Relaxed point defects in Ca10V6O25 (P1)

Each is one defect in a periodic cell, named by the atoms that it adds and removes. Nearby atoms may have rearranged, and its site needn't be the most stable one. Unless it was free, the lattice is the bulk crystal's, which may come from another functional.

One Ca vacancy (Ca19O50V12, charge -2), relaxed in r2SCAN:
81
Lattice="0.2257 -4.8425 -8.4691 -6.9048 -9.5376 0.0224 -6.8677 4.819 -8.3718" pbc="T T T"
Ca -6.694 -0.061 -16.659
O -10.596 -7.547 -15.237
V -11.712 -8.487 -14.402
V -8.642 -1.165 -13.92
O -7.158 -1.847 -13.47
O -8.664 -9.338 -12.957
O -11.586 -8.416 -12.677
O -9.34 -5.816 -12.263
Ca -11.755 -5.851 -12.181
O -6.84 -7.041 -11.72
Ca -8.509 -3.564 -11.75
Ca -6.713 0.16 -11.714
O -6.235 -4.055 -11.569
O -5.121 -1.554 -11.5
Ca -10.266 -9.646 -11.211
V -8.356 -6.593 -11.1
O -3.556 -3.825 -10.924
O -10.568 -3.67 -10.766
V -5.098 -3.095 -10.75
O -8.265 -1.384 -10.769
O -8.043 -11.044 -10.62
O -8.986 -8.015 -10.301
O -5.333 0.804 -9.982
O -8.207 -5.409 -9.873
O -5.336 -8.999 -9.789
O -4.584 -6.2 -9.784
O -11.784 -5.93 -9.648
V -8.528 -11.112 -8.956
O -5.374 -3.145 -9.048
V -8.507 -1.471 -9.036
O -3.205 -0.961 -8.982
V -5.096 -7.563 -8.88
V -5.205 2.107 -8.893
O -10.02 -0.695 -8.821
Ca -3.343 -4.601 -8.608
O -8.465 -3.093 -8.56
Ca -10.312 -4.443 -8.484
O -1.562 -3.171 -8.368
O -7.392 -0.478 -8.223
Ca -8.653 -7.964 -8.058
Ca -6.859 -4.727 -8.088
O -6.502 -7.176 -7.95
Ca -8.773 1.424 -8.017
O -6.647 2.351 -7.971
O -7.654 -10.135 -7.827
Ca -5.06 -10.571 -7.713
O -3.925 -7.966 -7.704
O -10.901 -7.828 -7.73
Ca -5.199 -1.077 -7.584
O -1.824 -5.879 -7.275
O -8.832 -5.705 -7.132
O -11.839 -5.198 -6.676
O -4.811 -5.226 -6.705
O -3.626 -2.717 -6.619
O -6.424 -12.787 -6.457
O -6.322 -3.023 -6.427
V -4.864 -3.679 -5.922
Ca -1.467 -2.319 -5.863
O -5.273 -9.723 -5.726
Ca -5.206 -7.525 -5.695
O -5.193 -0.06 -5.681
Ca -5.258 2.092 -5.706
V -8.803 -5.92 -5.409
O -7.334 -6.685 -4.996
O -2.948 -7.057 -4.918
O -9.981 -7.032 -4.846
O -1.869 -4.437 -4.753
O -4.824 -3.653 -4.185
O -2.562 -1.198 -4.043
Ca -5.067 -1.081 -3.781
O -0.152 -2.254 -3.579
Ca -8.59 -8.247 -3.362
O -6.33 -8.794 -3.206
Ca -6.866 -4.547 -3.228
O -5.233 -6.283 -3.134
Ca -3.447 -4.9 -2.812
V -1.582 -1.794 -2.759
V -5.266 -7.797 -2.33
O -2.16 -3.193 -1.928
O -1.43 -0.499 -1.653
O -5.684 -7.749 -0.661

One V vacancy (Ca20O50V11, charge -5), loosely relaxed in r2SCAN:
81
Lattice="0.2257 -4.8425 -8.4691 -6.9048 -9.5376 0.0224 -6.8677 4.819 -8.3718" pbc="T T T"
O -10.414 -7.604 -15.189
V -11.66 -8.498 -14.477
Ca -8.309 -7.245 -13.932
O -7.089 -1.624 -13.586
O -9.655 -5.992 -12.856
O -8.608 -9.302 -12.814
O -11.586 -8.556 -12.762
Ca -11.737 -5.781 -12.309
O -6.942 -6.934 -12.125
Ca -6.673 0.142 -11.823
O -6.233 -4.072 -11.555
O -5.126 -1.571 -11.566
Ca -6.786 -9.077 -11.373
Ca -8.259 -5.201 -11.446
Ca -10.304 -9.582 -11.151
O -3.583 -3.828 -10.915
O -10.52 -3.721 -10.892
V -5.118 -3.081 -10.759
O -7.841 -11.352 -10.606
O -8.128 -1.173 -10.65
O -8.549 -9.047 -9.911
O -5.375 0.74 -9.941
O -11.797 -5.999 -9.767
O -4.609 -6.11 -9.681
O -5.334 -8.907 -9.607
O -8.516 -5.779 -9.381
O -3.376 -1.31 -9.162
V -8.562 -10.878 -9.082
O -5.472 -3.116 -9.062
V -8.552 -1.418 -9.003
O -10.117 -0.742 -8.909
V -5.216 2.112 -8.92
V -5.026 -7.472 -8.728
Ca -10.244 -4.559 -8.619
Ca -3.334 -4.314 -8.572
O -8.478 -3.042 -8.504
Ca 0.127 -4.733 -8.347
O -1.49 -3.016 -8.33
Ca -8.56 -7.69 -8.222
Ca -6.922 -4.762 -8.168
Ca -8.765 1.571 -8.095
O -7.579 -0.452 -7.952
O -6.645 2.389 -7.988
O -10.873 -7.774 -7.78
O -6.392 -7.09 -7.751
Ca -5.171 -10.597 -7.743
O -7.817 -10.113 -7.657
Ca -5.246 -1.033 -7.659
O -3.814 -7.872 -7.596
O -1.846 -5.748 -7.348
O -8.849 -5.469 -6.891
O -11.9 -5.179 -6.807
O -4.813 -5.155 -6.676
O -3.72 -2.658 -6.651
O -6.288 -12.599 -6.521
O -6.431 -3.019 -6.423
Ca -1.442 -2.166 -6.083
V -4.922 -3.632 -5.909
O -5.417 -9.644 -5.839
O -5.256 -0.035 -5.732
Ca -5.289 2.137 -5.723
Ca -5.201 -7.489 -5.606
V -1.753 -5.824 -5.608
V -8.788 -5.922 -5.267
O -7.389 -6.841 -4.997
O -2.992 -6.72 -4.9
O -10.062 -6.952 -4.776
O -1.791 -4.268 -4.829
O -4.779 -3.608 -4.193
O -2.478 -1.125 -4.129
Ca -5.164 -1.102 -3.789
O -0.1 -2.292 -3.537
Ca -8.57 -8.31 -3.383
O -6.28 -8.781 -3.227
O -5.202 -6.261 -3.101
Ca -3.349 -4.999 -2.972
V -1.569 -1.801 -2.83
V -5.185 -7.808 -2.354
O -2.265 -3.146 -1.995
O -1.387 -0.518 -1.71
O -5.509 -7.825 -0.651

One V vacancy (Ca20O50V11, charge -4, atomic moments summing to 0.8 μB), loosely relaxed in r2SCAN:
81
Lattice="0.2257 -4.8425 -8.4691 -6.9048 -9.5376 0.0224 -6.8677 4.819 -8.3718" pbc="T T T"
O -10.404 -7.612 -15.211
V -11.644 -8.477 -14.45
O -7.075 -1.603 -13.573
O -9.711 -5.801 -13.073
O -8.619 -9.285 -12.849
O -11.548 -8.472 -12.724
O -7.098 -6.866 -12.188
Ca -11.771 -5.869 -12.177
Ca -6.665 0.147 -11.813
O -5.122 -1.579 -11.573
Ca -8.331 -5.068 -11.493
O -6.265 -4.073 -11.516
Ca -6.824 -9.041 -11.387
Ca -10.293 -9.631 -11.148
O -10.522 -3.799 -10.919
O -3.595 -3.831 -10.909
V -5.126 -3.082 -10.747
O -8.134 -1.166 -10.659
O -7.806 -11.351 -10.576
O -8.546 -9.055 -9.907
O -5.364 0.716 -9.914
O -11.79 -6.019 -9.752
O -4.703 -6.088 -9.667
O -5.342 -8.913 -9.627
O -8.528 -5.773 -9.452
V -8.525 -10.875 -9.053
O -3.34 -1.312 -9.129
O -5.46 -3.096 -9.05
V -8.559 -1.43 -9.019
O -10.132 -0.763 -8.932
V -5.215 2.093 -8.898
V -5.049 -7.481 -8.731
Ca -10.245 -4.576 -8.603
Ca -3.33 -4.311 -8.564
O -8.479 -3.059 -8.533
Ca 0.127 -4.738 -8.321
O -1.478 -3.019 -8.305
Ca -8.573 -7.671 -8.248
Ca -6.908 -4.79 -8.227
Ca -8.76 1.566 -8.077
O -6.639 2.381 -7.968
O -7.6 -0.476 -7.946
Ca -5.116 -10.656 -7.819
O -10.87 -7.77 -7.758
O -6.402 -7.14 -7.723
Ca -5.246 -1.034 -7.653
O -7.754 -10.119 -7.626
O -3.817 -7.858 -7.612
O -1.842 -5.743 -7.334
O -8.819 -5.491 -6.915
O -11.903 -5.168 -6.75
O -4.825 -5.174 -6.641
O -3.741 -2.677 -6.628
O -6.261 -12.56 -6.503
O -6.45 -3.034 -6.446
Ca -1.477 -2.201 -6.075
V -4.954 -3.641 -5.895
O -5.114 -9.711 -5.791
O -5.285 -0.038 -5.722
Ca -5.283 2.135 -5.702
Ca -5.132 -7.426 -5.593
V -1.744 -5.82 -5.596
Ca -8.526 -2.388 -5.571
V -8.771 -5.922 -5.279
O -7.361 -6.817 -4.982
O -2.972 -6.735 -4.891
O -10.039 -6.951 -4.77
O -1.802 -4.265 -4.814
O -4.86 -3.593 -4.171
O -2.479 -1.113 -4.12
Ca -5.246 -1.098 -3.795
O -0.108 -2.29 -3.533
Ca -8.58 -8.296 -3.366
O -6.275 -8.817 -3.276
O -5.164 -6.317 -3.131
Ca -3.366 -4.969 -2.966
V -1.578 -1.788 -2.819
V -5.175 -7.856 -2.382
O -2.281 -3.126 -1.98
O -1.386 -0.506 -1.699
O -5.495 -7.857 -0.677

One interstitial O atom (Ca20O51V12, charge -2), loosely relaxed in r2SCAN:
83
Lattice="0.2257 -4.8425 -8.4691 -6.9048 -9.5376 0.0224 -6.8677 4.819 -8.3718" pbc="T T T"
Ca -6.765 -0.035 -16.552
O -10.459 -7.483 -15.112
V -11.694 -8.423 -14.364
V -8.688 -1.23 -13.887
O -7.336 -2.231 -13.564
O -8.681 -8.972 -13.16
O -11.605 -8.4 -12.631
O -9.252 -5.908 -12.459
Ca -11.667 -5.887 -12.083
O -6.853 -7.017 -11.845
Ca -8.468 -3.53 -11.833
O -5.15 -1.557 -11.596
Ca -6.69 0.236 -11.605
O -6.241 -4.095 -11.536
Ca -10.203 -9.717 -11.271
V -8.334 -6.574 -11.117
O -3.608 -3.826 -10.973
O -10.547 -3.767 -10.859
O -8.13 -10.972 -10.781
V -5.133 -3.07 -10.77
O -8.009 -1.499 -10.608
O -8.985 -7.95 -10.336
O -8.231 -5.286 -9.998
O -5.331 -8.923 -9.837
O -5.388 0.624 -9.756
O -4.494 -6.23 -9.68
O -11.63 -6.1 -9.688
V -8.44 -11.125 -9.084
O -5.411 -3.057 -9.064
V -8.536 -1.513 -8.958
O -10.117 -0.913 -9.04
O -3.055 -0.832 -8.904
V -5.073 -7.599 -8.815
V -5.189 2.044 -8.817
Ca -3.348 -4.513 -8.58
O -1.511 -3.207 -8.614
Ca -10.329 -4.521 -8.538
O -8.52 -3.079 -8.284
Ca -6.83 -4.788 -8.161
O -7.339 -10.243 -8.105
O -6.543 -7.193 -7.991
Ca -8.795 1.599 -8.049
O -6.634 2.407 -7.95
Ca -4.997 -10.663 -7.861
Ca -8.67 -8.189 -7.824
O -7.725 -0.519 -7.793
O -3.988 -8.204 -7.62
O -10.948 -7.865 -7.594
Ca -5.115 -0.978 -7.591
O -1.931 -5.873 -7.246
O -8.824 -5.674 -7.158
O -4.853 -5.163 -6.817
O -3.707 -2.71 -6.7
O -11.837 -5.139 -6.625
O -6.363 -12.728 -6.5
O -6.427 -3.013 -6.396
V -4.89 -3.669 -5.973
Ca -8.461 -2.171 -5.852
O -8.073 -8.694 -5.76
Ca -7.614 -10.877 -5.727
O -5.456 -10.115 -5.727
Ca -5.875 -7.917 -5.715
O -5.287 -0.079 -5.619
Ca -5.271 2.111 -5.606
V -8.769 -5.688 -5.431
O -7.218 -6.158 -4.918
O -3.082 -6.874 -4.724
O -9.995 -6.628 -4.689
O -1.654 -4.572 -4.669
O -4.765 -3.697 -4.237
O -2.532 -1.223 -3.944
Ca -4.954 -1.071 -3.713
Ca -8.677 -8.299 -3.637
O -0.039 -2.174 -3.482
O -6.313 -8.747 -3.31
Ca -6.806 -4.546 -3.239
Ca -3.351 -5.013 -2.979
O -5.242 -6.266 -2.885
V -1.543 -1.873 -2.713
V -5.231 -7.856 -2.328
O -2.013 -3.383 -1.969
O -1.439 -0.686 -1.511
O -5.55 -7.968 -0.631

One interstitial Ca atom (Ca21O50V12, charge +2), loosely relaxed in r2SCAN:
83
Lattice="0.2257 -4.8425 -8.4691 -6.9048 -9.5376 0.0224 -6.8677 4.819 -8.3718" pbc="T T T"
Ca -6.626 0.05 -16.57
O -10.427 -7.137 -14.859
Ca -9.894 -4.69 -14.502
V -11.571 -8.305 -14.329
V -8.617 -1.208 -13.903
O -9.62 -2.562 -13.433
O -7.08 -1.657 -13.349
O -11.576 -8.417 -12.606
O -9.276 -5.851 -12.534
Ca -11.881 -5.892 -12.124
O -6.919 -7.034 -12.022
O -6.142 -3.986 -11.605
Ca -8.368 -3.406 -11.566
Ca -6.752 0.143 -11.637
Ca -10.126 -9.78 -11.397
O -5.102 -1.478 -11.358
V -8.351 -6.567 -11.234
O -10.579 -3.786 -10.876
O -3.482 -3.77 -10.874
O -8.018 -11.035 -10.681
V -5.034 -3.051 -10.703
O -8.943 -7.989 -10.46
O -8.234 -1.32 -10.45
O -8.179 -5.338 -10.049
O -5.354 -8.965 -9.844
O -11.638 -6.21 -9.75
O -4.691 -6.165 -9.736
O -5.857 0.654 -9.55
O -3.189 -0.942 -9.094
V -8.538 -11.137 -9.025
O -5.37 -3.155 -9.016
O -10.462 -1.112 -9.004
V -5.014 -7.601 -8.864
V -8.833 -1.488 -8.825
V -5.204 2.017 -8.76
Ca -10.264 -4.638 -8.671
Ca -3.305 -4.606 -8.604
O -1.538 -3.175 -8.392
O -8.576 -3.092 -8.269
Ca -8.49 1.846 -8.307
Ca -8.618 -8.047 -8.163
Ca -6.758 -4.849 -8.219
O -7.678 -10.158 -7.88
O -6.397 -7.276 -7.875
Ca -5.396 -10.69 -7.805
O -3.688 -8.011 -7.831
O -10.866 -8.031 -7.683
Ca -5.125 -1.018 -7.684
O -6.446 2.581 -7.695
O -8.27 -0.433 -7.538
O -8.791 -5.849 -7.266
O -1.728 -5.793 -7.234
O -4.706 -5.267 -6.653
O -11.579 -4.93 -6.716
O -3.652 -2.696 -6.647
O -6.268 -12.591 -6.468
O -6.358 -3.177 -6.494
V -4.833 -3.703 -5.933
Ca -1.493 -2.391 -5.872
O -5.104 -9.619 -5.77
Ca -8.28 -2.351 -5.82
O -5.455 -0.157 -5.721
Ca -5.317 -7.382 -5.642
Ca -5.321 2.024 -5.621
V -8.833 -5.914 -5.539
O -7.449 -6.753 -5.023
O -10.078 -6.809 -4.783
O -8.77 -4.37 -4.751
O -2.048 -4.537 -4.716
O -4.851 -3.62 -4.215
O -2.55 -1.089 -4.062
Ca -5.026 -1.046 -3.785
O -0.182 -2.296 -3.703
Ca -8.603 -8.236 -3.437
O -5.223 -6.364 -3.303
Ca -6.84 -4.6 -3.259
O -6.356 -8.839 -3.215
Ca -3.539 -4.898 -2.795
V -1.58 -1.813 -2.833
V -5.245 -7.841 -2.398
O -2.172 -3.251 -2.094
O -1.348 -0.732 -1.531
O -5.653 -7.802 -0.726

One interstitial Ca atom (Ca21O50V12, charge +1, atomic moments summing to 0.9 μB), loosely relaxed in r2SCAN:
83
Lattice="0.2257 -4.8425 -8.4691 -6.9048 -9.5376 0.0224 -6.8677 4.819 -8.3718" pbc="T T T"
Ca -6.626 0.064 -16.551
O -10.435 -7.109 -14.829
Ca -9.879 -4.67 -14.516
V -11.558 -8.298 -14.319
V -8.617 -1.21 -13.892
O -9.659 -2.524 -13.424
O -7.089 -1.687 -13.331
O -11.565 -8.421 -12.596
O -9.192 -5.688 -12.589
O -6.913 -7.062 -12.141
Ca -11.815 -5.866 -12.137
O -6.119 -3.967 -11.613
Ca -8.396 -3.493 -11.587
Ca -6.757 0.13 -11.626
Ca -10.084 -9.753 -11.386
O -5.09 -1.451 -11.319
V -8.337 -6.56 -11.227
O -10.636 -3.75 -10.886
O -3.462 -3.746 -10.843
O -8.02 -11.081 -10.681
V -5.023 -3.039 -10.696
O -8.257 -1.344 -10.454
O -8.759 -8.114 -10.438
O -8.276 -5.292 -9.986
O -5.313 -8.964 -9.826
O -11.6 -6.253 -9.775
O -4.667 -6.163 -9.771
O -5.933 0.666 -9.519
O -3.195 -0.972 -9.091
V -8.542 -11.156 -9.027
O -5.376 -3.165 -9.015
O -10.469 -1.103 -8.98
V -4.984 -7.581 -8.869
V -8.837 -1.489 -8.818
V -5.196 2.008 -8.761
Ca -10.24 -4.65 -8.713
Ca -3.305 -4.622 -8.601
O -1.542 -3.189 -8.365
Ca -6.811 -4.836 -8.25
Ca -8.442 1.849 -8.331
Ca -8.588 -8.041 -8.202
O -8.59 -3.077 -8.226
O -7.678 -10.171 -7.887
O -6.368 -7.259 -7.882
Ca -5.401 -10.683 -7.793
O -3.645 -7.964 -7.844
O -10.861 -8.076 -7.703
Ca -5.131 -1.031 -7.685
O -6.412 2.618 -7.685
O -8.255 -0.415 -7.553
O -8.819 -5.87 -7.271
O -1.713 -5.799 -7.224
O -4.706 -5.264 -6.664
O -11.557 -4.91 -6.723
O -3.648 -2.691 -6.632
O -6.263 -12.588 -6.451
O -6.351 -3.155 -6.515
V -4.842 -3.701 -5.94
Ca -1.492 -2.393 -5.869
O -5.109 -9.588 -5.783
Ca -8.262 -2.313 -5.757
O -5.446 -0.153 -5.736
Ca -5.326 -7.36 -5.645
V -8.856 -5.953 -5.55
Ca -5.33 2.012 -5.615
O -7.498 -6.859 -5.077
O -10.118 -6.816 -4.777
O -8.76 -4.409 -4.777
O -2.025 -4.53 -4.711
O -4.849 -3.644 -4.223
O -2.545 -1.084 -4.052
Ca -5.094 -1.082 -3.798
O -0.167 -2.294 -3.692
Ca -8.626 -8.253 -3.468
O -5.294 -6.351 -3.303
O -6.391 -8.868 -3.203
Ca -6.906 -4.492 -3.184
Ca -3.559 -4.929 -2.795
V -1.575 -1.823 -2.83
V -5.308 -7.827 -2.398
O -2.179 -3.269 -2.115
O -1.345 -0.776 -1.497
O -5.69 -7.784 -0.718

O in place of one Ca atom (Ca19O51V12, charge +4), loosely relaxed in r2SCAN:
82
Lattice="0.2257 -4.8425 -8.4691 -6.9048 -9.5376 0.0224 -6.8677 4.819 -8.3718" pbc="T T T"
Ca -6.736 -0.078 -16.68
O -10.562 -7.207 -14.968
V -11.689 -8.378 -14.462
Ca -5.095 -2.36 -14.193
O -7.166 -1.563 -13.576
O -5.377 -4.166 -12.779
O -11.658 -8.574 -12.747
O -9.509 -6.333 -12.297
O -6.916 -6.999 -11.991
Ca -11.744 -6.334 -11.93
Ca -6.766 0.096 -11.831
O -6.328 -4.342 -11.657
O -5.148 -1.618 -11.626
Ca -10.17 -9.804 -11.388
O -8.731 -2.968 -11.216
V -8.354 -6.703 -11.1
V -5.088 -3.18 -10.976
O -3.511 -3.826 -10.842
O -8.291 -1.625 -10.791
O -7.94 -11.155 -10.667
O -9.968 -3.201 -10.518
O -8.69 -8.273 -10.407
O -5.515 0.61 -9.882
O -5.376 -9.068 -9.775
O -8.334 -5.606 -9.796
O -11.517 -6.257 -9.656
O -4.435 -6.362 -9.638
O -12.253 -3.21 -9.314
O -5.582 -3.171 -9.303
O -3.175 -1.01 -9.153
V -8.498 -11.156 -9.035
V -8.634 -1.605 -8.93
O -10.104 -0.795 -8.899
V -5.094 -7.701 -8.784
V -5.234 1.912 -8.818
Ca -10.202 -4.687 -8.6
Ca -3.409 -4.518 -8.608
O -1.546 -3.192 -8.392
Ca -6.891 -4.792 -8.228
Ca -5.162 -10.783 -8.073
Ca -8.689 -8.06 -8.137
O -8.601 -3.062 -8.061
Ca -5.214 -1.152 -8.092
O -7.582 -0.546 -8.142
Ca -8.854 1.528 -8.113
O -6.647 2.38 -7.952
O -7.611 -10.188 -7.881
O -6.495 -7.2 -7.928
O -4.167 1.336 -7.588
O -4.055 -8.256 -7.525
O -1.943 -5.863 -7.384
O -8.844 -5.888 -7.17
O -11.753 -5.025 -6.85
O -4.978 -4.994 -6.813
O -3.746 -2.506 -6.689
O -6.302 -12.548 -6.638
O -6.384 -2.676 -6.445
V -4.96 -3.474 -5.982
Ca -1.503 -2.274 -5.981
Ca -5.183 -7.096 -5.796
Ca -8.541 -2.284 -5.676
V -1.844 -5.829 -5.643
V -8.757 -5.971 -5.463
O -7.372 -6.855 -5.003
O -3.133 -6.626 -4.881
O -1.893 -4.265 -4.889
O -10.041 -6.833 -4.738
O -8.716 -4.405 -4.728
O -4.89 -3.614 -4.256
O -4.918 -8.895 -4.203
O -2.582 -1.191 -4.07
O -0.147 -2.297 -3.817
Ca -4.925 -1.337 -3.455
O -6.137 -9.024 -3.361
Ca -8.612 -8.298 -3.409
O -5.286 -6.323 -3.118
Ca -3.393 -4.887 -3.061
Ca -6.937 -4.519 -3.137
V -1.51 -1.845 -2.882
V -4.936 -7.837 -2.576
O -2.046 -3.277 -2.052
O -1.177 -0.543 -1.833

O in place of one Ca atom (Ca19O51V12, charge -2), loosely relaxed in r2SCAN:
82
Lattice="0.2257 -4.8425 -8.4691 -6.9048 -9.5376 0.0224 -6.8677 4.819 -8.3718" pbc="T T T"
Ca -6.636 -0.018 -16.623
Ca -8.542 -3.341 -16.283
O -10.432 -7.373 -14.988
O -13.158 -7.824 -14.821
V -11.614 -8.444 -14.39
V -8.459 -1.13 -13.979
O -8.766 -3.004 -13.846
O -6.793 -1.203 -13.695
O -11.54 -8.571 -12.676
O -9.545 -6.362 -12.324
Ca -11.833 -5.776 -12.165
O -6.934 -6.953 -12.03
Ca -6.649 0.148 -11.721
O -5.159 -1.632 -11.539
Ca -10.191 -9.859 -11.318
O -6.257 -4.193 -11.258
V -8.392 -6.755 -11.152
O -10.689 -3.855 -10.928
O -3.57 -3.824 -10.894
V -5.136 -3.113 -10.669
O -8.029 -11.122 -10.629
O -8.671 -8.337 -10.459
O -8.086 -1.146 -10.497
O -5.38 -8.944 -9.777
O -5.447 0.612 -9.777
O -11.8 -6.104 -9.723
O -4.674 -6.129 -9.706
O -8.418 -5.773 -9.747
V -8.514 -11.101 -8.952
O -3.198 -0.986 -9.014
O -5.316 -3.059 -8.94
V -8.613 -1.5 -8.919
O -10.207 -0.907 -8.93
V -5.086 -7.547 -8.833
V -5.22 2.017 -8.841
Ca -10.272 -4.584 -8.719
Ca -3.33 -4.531 -8.592
Ca -6.81 -4.76 -8.351
O -8.511 -3.146 -8.437
O -1.532 -3.121 -8.259
Ca -8.601 -7.899 -8.217
O -7.639 -10.069 -7.89
O -6.471 -7.164 -7.878
O -6.607 2.35 -7.861
Ca -5.143 -10.601 -7.691
O -3.912 -7.97 -7.677
O -10.848 -7.849 -7.722
O -7.785 -0.619 -7.656
Ca -5.209 -0.982 -7.575
O -1.79 -5.718 -7.288
O -8.794 -5.741 -7.163
O -11.691 -5.069 -6.819
O -4.825 -5.16 -6.715
O -3.685 -2.631 -6.538
O -6.412 -2.983 -6.402
V -4.914 -3.642 -5.908
Ca -1.469 -2.375 -5.796
O -5.344 -9.692 -5.733
Ca -5.241 -7.518 -5.683
Ca -8.449 -2.15 -5.75
Ca -5.22 2.202 -5.679
O -5.261 0.018 -5.632
V -8.747 -5.862 -5.462
O -7.367 -6.728 -4.988
O -3.011 -6.98 -4.917
O -10.022 -6.752 -4.716
O -1.957 -4.473 -4.706
O -8.69 -4.321 -4.704
O -4.863 -3.661 -4.184
O -2.57 -1.195 -3.992
Ca -5.043 -0.998 -3.723
O -0.187 -2.309 -3.514
Ca -8.636 -8.259 -3.392
O -6.42 -8.767 -3.186
O -5.176 -6.298 -3.186
Ca -6.845 -4.593 -3.164
Ca -3.378 -4.926 -2.819
V -1.607 -1.791 -2.683
V -5.262 -7.824 -2.363
O -2.267 -3.112 -1.803
O -1.413 -0.47 -1.616
O -5.568 -7.807 -0.651

O in place of one Ca atom (Ca19O51V12, charge -4), loosely relaxed in r2SCAN:
82
Lattice="0.2257 -4.8425 -8.4691 -6.9048 -9.5376 0.0224 -6.8677 4.819 -8.3718" pbc="T T T"
O -10.498 -7.374 -14.998
V -11.679 -8.415 -14.344
V -8.652 -1.139 -13.882
O -9.751 -2.366 -13.374
O -7.148 -1.704 -13.306
O -8.733 -9.198 -13.094
O -11.617 -8.396 -12.624
O -9.484 -6.083 -12.365
Ca -12.028 -5.85 -12.181
O -7.014 -6.984 -12.055
Ca -8.45 -3.424 -11.751
O -6.24 -3.943 -11.684
O -4.978 -1.526 -11.629
Ca -6.767 0.219 -11.619
Ca -10.26 -9.588 -11.12
V -8.389 -6.563 -11.135
O -3.646 -3.843 -10.949
O -10.525 -3.719 -10.804
V -5.127 -3.024 -10.774
O -8.129 -11.008 -10.644
O -8.152 -1.498 -10.546
O -8.231 1.256 -10.275
O -8.859 -7.97 -10.227
O -8.263 -5.235 -10.049
O -5.517 -8.891 -9.781
O -5.288 0.708 -9.813
O -11.802 -5.993 -9.678
O -5.359 -5.966 -9.706
O -5.666 -2.827 -9.154
V -8.54 -11.144 -8.949
V -5.242 -7.447 -8.878
V -8.6 -1.439 -8.874
O -3.169 -0.853 -8.866
O -10.145 -0.706 -8.848
V -5.201 2.094 -8.813
Ca -10.304 -4.561 -8.558
O -1.559 -3.183 -8.419
Ca 0.126 -4.829 -8.267
Ca -6.711 -4.734 -8.241
O -8.643 -3.023 -8.216
Ca -8.808 1.726 -8.193
Ca -8.657 -8.135 -7.936
O -7.579 -10.208 -7.839
O -3.93 -7.79 -7.818
O -6.575 2.354 -7.818
Ca -5.137 -10.527 -7.708
O -10.852 -7.718 -7.669
O -6.55 -7.315 -7.746
O -7.687 -0.524 -7.734
Ca -5.231 -1.033 -7.57
O -1.671 -5.846 -7.195
O -8.728 -5.717 -7.184
O -4.866 -5.212 -6.601
O -11.737 -5.108 -6.645
O -6.351 -12.699 -6.484
O -6.459 -3.044 -6.454
O -3.739 -2.58 -6.467
V -4.933 -3.663 -5.912
Ca -8.488 -2.263 -5.765
Ca -1.5 -2.315 -5.815
O -5.241 -9.663 -5.729
Ca -5.13 -7.461 -5.74
O -5.252 -0.032 -5.647
Ca -5.256 2.122 -5.574
V -8.698 -5.865 -5.46
O -7.157 -6.349 -4.96
O -9.759 -7.1 -4.944
O -2.043 -4.438 -4.709
O -4.974 -3.672 -4.195
O -2.354 -0.911 -4.161
O -0.284 -2.338 -3.824
Ca -4.813 -0.997 -3.647
O -6.314 -8.648 -3.185
Ca -8.655 -8.397 -3.226
Ca -6.867 -4.604 -3.219
O -5.093 -6.196 -2.98
Ca -3.439 -4.55 -2.668
V -1.712 -1.909 -2.744
V -5.172 -7.752 -2.294
O -3.398 -2.317 -2.285
O -1.204 -0.696 -1.67
O -5.525 -7.801 -0.599

O in place of one Ca atom (Ca19O51V12, charge +3, atomic moments summing to 0.9 μB), loosely relaxed in r2SCAN:
82
Lattice="0.2257 -4.8425 -8.4691 -6.9048 -9.5376 0.0224 -6.8677 4.819 -8.3718" pbc="T T T"
O -10.551 -7.134 -15.02
V -11.624 -8.326 -14.463
O -7.059 -1.467 -13.601
O -5.351 -4.14 -12.763
O -11.519 -8.489 -12.742
O -9.44 -6.372 -12.38
O -6.844 -7.02 -12.005
Ca -11.665 -6.174 -11.942
Ca -6.617 0.218 -11.935
O -6.311 -4.32 -11.664
O -5.114 -1.588 -11.604
Ca -10.075 -9.839 -11.461
V -8.308 -6.744 -11.166
V -5.085 -3.15 -10.958
O -10.452 -3.765 -10.846
O -3.516 -3.802 -10.809
O -7.972 -11.153 -10.709
O -8.11 -2.555 -10.687
O -8.026 -1.184 -10.695
O -8.636 -8.318 -10.472
O -8.324 -5.651 -9.86
O -5.315 -9.041 -9.806
O -5.698 0.527 -9.773
O -11.417 -6.435 -9.662
O -4.647 -6.229 -9.573
O -5.607 -3.14 -9.288
O -3.173 -0.979 -9.17
V -8.502 -11.153 -9.063
O -10.182 -1.144 -9.109
V -8.621 -1.697 -8.914
V -5.1 -7.692 -8.772
V -5.264 1.846 -8.793
Ca -10.236 -4.667 -8.724
Ca -3.417 -4.495 -8.566
O -1.554 -3.169 -8.387
Ca -6.867 -4.907 -8.322
Ca 0.119 -4.839 -8.269
Ca -5.208 -10.832 -8.153
Ca -8.739 -8.086 -8.207
O -8.555 -3.181 -8.051
Ca -8.803 1.594 -8.067
Ca -5.213 -1.141 -8.048
O -7.607 -10.183 -7.924
O -6.513 -7.314 -7.887
O -7.803 -0.6 -7.891
O -6.625 2.447 -7.919
O -3.982 -8.192 -7.558
O -4.226 1.218 -7.551
O -1.945 -5.814 -7.337
O -8.888 -5.95 -7.247
O -11.7 -4.973 -6.852
O -5.079 -4.973 -6.767
O -3.672 -2.591 -6.742
O -6.291 -12.536 -6.543
O -6.269 -2.484 -6.351
V -4.931 -3.445 -5.96
Ca -1.487 -2.243 -5.958
Ca -8.49 -2.237 -5.775
Ca -5.135 -7.087 -5.728
Ca -5.275 2.497 -5.742
V -1.777 -5.793 -5.604
V -8.743 -5.986 -5.543
O -7.409 -6.924 -5.081
O -2.99 -6.682 -4.846
O -8.601 -4.411 -4.84
O -1.864 -4.235 -4.843
O -10.047 -6.775 -4.744
O -5.424 -8.938 -4.395
O -4.802 -3.587 -4.245
O -2.55 -1.142 -4.079
O -0.12 -2.299 -3.632
Ca -8.645 -8.307 -3.441
Ca -4.901 -1.327 -3.422
O -6.385 -9.146 -3.289
O -5.234 -6.368 -3.238
Ca -6.863 -4.581 -3.18
Ca -3.406 -4.975 -3.037
V -1.561 -1.833 -2.819
V -5.119 -7.951 -2.588
O -2.254 -3.193 -1.994
O -1.328 -0.563 -1.715
O -5.647 -7.983 -0.923
